Relaxed crystal structures

Ni3Sb4O6F6 (I-43m), relaxed in r2SCAN:
{"group": "I-43m", "cell": {"a": 8.088}, "sites": [["Ni", "6b", 0, 0.5, 0.5], ["Sb", "8c", 0.1627, 0.1627, 0.1627], ["O", "12e", 0.2516, 0, 0], ["F", "12d", 0.25, 0.5, 0]]}

Ca2NiIrO6 (P21/c), relaxed in r2SCAN:
{"group": "P2_1/n", "cell": {"a": 5.332, "b": 5.542, "c": 7.602, "beta": 89.7}, "sites": [["Ca", "4e", 0.0156, 0.0609, 0.2515], ["Ni", "2b", 0.5, 0, 0], ["Ir", "2c", 0, 0.5, 0], ["O", "4e", 0.9046, 0.4714, 0.2448], ["O", "4e", 0.2951, 0.3058, 0.0468], ["O", "4e", 0.1895, 0.7908, 0.0504]]}

La2NiRhO6 (P21/c), relaxed in r2SCAN:
{"group": "P2_1/n", "cell": {"a": 5.526, "b": 5.652, "c": 7.827, "beta": 89.67}, "sites": [["La", "4e", 0.0103, 0.0449, 0.2509], ["Ni", "2b", 0.5, 0, 0], ["Rh", "2c", 0, 0.5, 0], ["O", "4e", 0.9202, 0.4799, 0.2485], ["O", "4e", 0.2907, 0.2917, 0.0457], ["O", "4e", 0.2006, 0.7917, 0.0389]]}
